Relaxed crystal structures

La3FeO6 (Cmc21), relaxed in r2SCAN+U:
{"group": "Cmc2_1", "cell": {"a": 9.403, "b": 11.831, "c": 5.713}, "sites": [["La", "4a", 0, 0.1053, 0], ["La", "8b", 0.1937, 0.393, 0.0375], ["Fe", "4a", 0, 0.3083, 0.573], ["O", "4a", 0, 0.2855, 0.2449], ["O", "4a", 0, 0.455, 0.7059], ["O", "8b", 0.1521, 0.2397, 0.7397], ["O", "8b", 0.1594, 0.0116, 0.2713]]}

Y3FeO6 (Cmc21), relaxed in r2SCAN+U:
{"group": "Cmc2_1", "cell": {"a": 8.841, "b": 11.089, "c": 5.437}, "sites": [["Y", "4a", 0, 0.1024, 0], ["Y", "8b", 0.1931, 0.3946, 0.0464], ["Fe", "4a", 0, 0.3077, 0.5764], ["O", "4a", 0, 0.284, 0.2331], ["O", "4a", 0, 0.4611, 0.7332], ["O", "8b", 0.1582, 0.236, 0.7581], ["O", "8b", 0.1607, 0.0166, 0.2734]]}

CaLaMnTaO6 (Pc), relaxed in r2SCAN+U:
{"group": "Pc", "cell": {"a": 5.584, "b": 5.761, "c": 9.732, "beta": 124.85}, "sites": [["Ca", "2a", 0, 0.1962, 0], ["La", "2a", 0.4705, 0.2983, 0.4959], ["Mn", "2a", 0.233, 0.2491, 0.7486], ["Ta", "2a", 0.7318, 0.2469, 0.2465], ["O", "2a", 0.0675, 0.0543, 0.297], ["O", "2a", 0.3953, 0.4366, 0.1992], ["O", "2a", 0.487, 0.0353, 0.6922], ["O", "2a", 0.6001, 0.2835, 0.0104], ["O", "2a", 0.8753, 0.2098, 0.4863], ["O", "2a", 0.9752, 0.4668, 0.8055]]}

Zn3MnFe8O16 (P-4m2), relaxed in r2SCAN+U:
{"group": "P-4m2", "cell": {"a": 5.987, "c": 8.477}, "sites": [["Zn", "1a", 0, 0, 0], ["Zn", "2g", 0, 0.5, 0.249], ["Mn", "1c", 0.5, 0.5, 0.5], ["Fe", "4j", 0.2494, 0, 0.3736], ["Fe", "4k", 0.249, 0.5, 0.8758], ["O", "4j", 0.2313, 0, 0.6148], ["O", "4j", 0.2692, 0, 0.1339], ["O", "4k", 0.2273, 0.5, 0.6373], ["O", "4k", 0.2705, 0.5, 0.1147]]}

Zn3MnFe8O16 (R3m), relaxed in r2SCAN+U:
{"group": "R3m", "cell": {"a": 5.987, "c": 29.368}, "sites": [["Mn", "3a", 0, 0, 0.0627], ["Zn", "3a", 0, 0, 0.5623], ["Zn", "3a", 0, 0, 0.4375], ["Zn", "3a", 0, 0, 0.9374], ["Fe", "3a", 0, 0, 0.2503], ["Fe", "3a", 0, 0, 0.7498], ["Fe", "9b", 0.5005, 0.4995, -0.0003], ["Fe", "9b", 0.4999, 0.5001, 0.5004], ["O", "3a", 0, 0, 0.1311], ["O", "3a", 0, 0, 0.6294], ["O", "3a", 0, 0, 0.37], ["O", "3a", 0, 0, 0.8702], ["O", "9b", 0.8185, 0.1815, 0.0396], ["O", "9b", 0.8196, 0.1804, 0.5403], ["O", "9b", 0.1796, 0.8204, 0.96], ["O", "9b", 0.1799, 0.8201, 0.46]]}
